Relaxed structures from a DFT study of the gas-phase addition WO2Cl2 + N2H4 → WO(NH2NH)(OH)Cl2

They can include metastable forms and fragments. Learned potentials proposed many of the starting structures.

A free molecule (2 Cl, 4 H, 2 N, 2 O and 1 W atoms, singlet), relaxed in ωB97X-D3(BJ):
11
pbc="F F F"
W -0.316 -0.375 0.393
Cl -0.177 1.258 2.12
Cl -1.723 -1.166 -1.298
N 0.499 1.155 -0.524
H 1.198 1.829 -0.242
N 0.868 0.16 -1.409
H 1.844 -0.118 -1.432
H 0.398 0.18 -2.307
O -1.711 -0.98 1.531
H -1.835 -0.542 2.38
O 0.955 -1.401 0.788

The reactants' complex (2 Cl, 4 H, 2 N, 2 O and 1 W atoms, singlet), relaxed in ωB97X-D3(BJ):
11
pbc="F F F"
W -1.27 -0.129 -0.228
Cl -1.659 1.524 1.392
Cl -3.513 -0.337 -0.612
O -0.643 0.251 -1.764
O -0.798 -1.707 0.2
N 1.87 -0.296 -0.15
H 1.734 -0.145 -1.149
H 1.648 -1.28 -0.009
N 0.79 0.423 0.484
H 0.877 0.279 1.488
H 0.965 1.417 0.348
